Relaxed structures: Y2Ni6AlTl3

Biaxial strain was applied to Y2Ni6AlTl3 in the (100) plane. Positive strain is tensile. Indices refer to the conventional cell of the ordered crystal (C2/m). The atoms and the rest of the lattice relaxed, so that the only stress is the imposed one.

Y2Ni6AlTl3 (C2/m), +1% biaxial strain in the (100) plane, relaxed in r2SCAN (VASP):
{"group": "C2/m", "cell": {"a": 10.139, "b": 8.445, "c": 5.691, "beta": 122.23}, "sites": [["Al", "2c", 0, 0, 0.5], ["Ni", "4i", 0.2439, 0, 0.5233], ["Ni", "8j", 0.1004, 0.2427, 0.3904], ["Tl", "2a", 0, 0, 0], ["Tl", "2b", 0, 0.5, 0], ["Tl", "2d", 0, 0.5, 0.5], ["Y", "4e", 0.25, 0.25, 0]]}

Y2Ni6AlTl3 (C2/m), +1% biaxial strain in the (100) plane, relaxed in PBEsol (VASP):
{"group": "C2/m", "cell": {"a": 10.066, "b": 8.401, "c": 5.657, "beta": 122.31}, "sites": [["Al", "2c", 0, 0, 0.5], ["Ni", "4i", 0.2441, 0, 0.5216], ["Ni", "8j", 0.0996, 0.2433, 0.3863], ["Tl", "2a", 0, 0, 0], ["Tl", "2b", 0, 0.5, 0], ["Tl", "2d", 0, 0.5, 0.5], ["Y", "4e", 0.25, 0.25, 0]]}

Y2Ni6AlTl3 (C2/m), +2% biaxial strain in the (100) plane, relaxed in r2SCAN (VASP):
{"group": "C2/m", "cell": {"a": 10.088, "b": 8.529, "c": 5.748, "beta": 122.88}, "sites": [["Al", "2c", 0, 0, 0.5], ["Ni", "4i", 0.2436, 0, 0.5213], ["Ni", "8j", 0.0994, 0.2423, 0.3942], ["Tl", "2a", 0, 0, 0], ["Tl", "2b", 0, 0.5, 0], ["Tl", "2d", 0, 0.5, 0.5], ["Y", "4e", 0.25, 0.25, 0]]}

Y2Ni6AlTl3 (C2/m), +2% biaxial strain in the (100) plane, relaxed in PBEsol (VASP):
{"group": "C2/m", "cell": {"a": 10.017, "b": 8.484, "c": 5.713, "beta": 122.97}, "sites": [["Al", "2c", 0, 0, 0.5], ["Ni", "4i", 0.2438, 0, 0.5197], ["Ni", "8j", 0.0986, 0.243, 0.3901], ["Tl", "2a", 0, 0, 0], ["Tl", "2b", 0, 0.5, 0], ["Tl", "2d", 0, 0.5, 0.5], ["Y", "4e", 0.25, 0.25, 0]]}

Y2Ni6AlTl3 (C2/m), +3% biaxial strain in the (100) plane, relaxed in r2SCAN (VASP):
{"group": "C2/m", "cell": {"a": 10.04, "b": 8.612, "c": 5.804, "beta": 123.55}, "sites": [["Al", "2c", 0, 0, 0.5], ["Ni", "4i", 0.2433, 0, 0.5194], ["Ni", "8j", 0.0989, 0.242, 0.3989], ["Tl", "2a", 0, 0, 0], ["Tl", "2b", 0, 0.5, 0], ["Tl", "2d", 0, 0.5, 0.5], ["Y", "4e", 0.25, 0.25, 0]]}

Y2Ni6AlTl3 (C2/m), +3% biaxial strain in the (100) plane, relaxed in PBEsol (VASP):
{"group": "C2/m", "cell": {"a": 9.97, "b": 8.568, "c": 5.769, "beta": 123.63}, "sites": [["Al", "2c", 0, 0, 0.5], ["Ni", "4i", 0.2435, 0, 0.5179], ["Ni", "8j", 0.0979, 0.2427, 0.3942], ["Tl", "2a", 0, 0, 0], ["Tl", "2b", 0, 0.5, 0], ["Tl", "2d", 0, 0.5, 0.5], ["Y", "4e", 0.25, 0.25, 0]]}

Y2Ni6AlTl3 (C2/m), +3% biaxial strain in the (100) plane, other dimensions held, relaxed in r2SCAN (VASP):
{"group": "C2/m", "cell": {"a": 10.277, "b": 8.612, "c": 5.804, "beta": 122.33}, "sites": [["Al", "2c", 0, 0, 0.5], ["Ni", "4i", 0.244, 0, 0.5238], ["Ni", "8j", 0.1031, 0.2418, 0.4041], ["Tl", "2a", 0, 0, 0], ["Tl", "2b", 0, 0.5, 0], ["Tl", "2d", 0, 0.5, 0.5], ["Y", "4e", 0.25, 0.25, 0]]}

Y2Ni6AlTl3 (C2/m), +3% biaxial strain in the (100) plane, other dimensions held, relaxed in PBEsol (VASP):
{"group": "C2/m", "cell": {"a": 10.204, "b": 8.568, "c": 5.769, "beta": 122.41}, "sites": [["Al", "2c", 0, 0, 0.5], ["Ni", "4i", 0.2442, 0, 0.5219], ["Ni", "8j", 0.1019, 0.2425, 0.3988], ["Tl", "2a", 0, 0, 0], ["Tl", "2b", 0, 0.5, 0], ["Tl", "2d", 0, 0.5, 0.5], ["Y", "4e", 0.25, 0.25, 0]]}
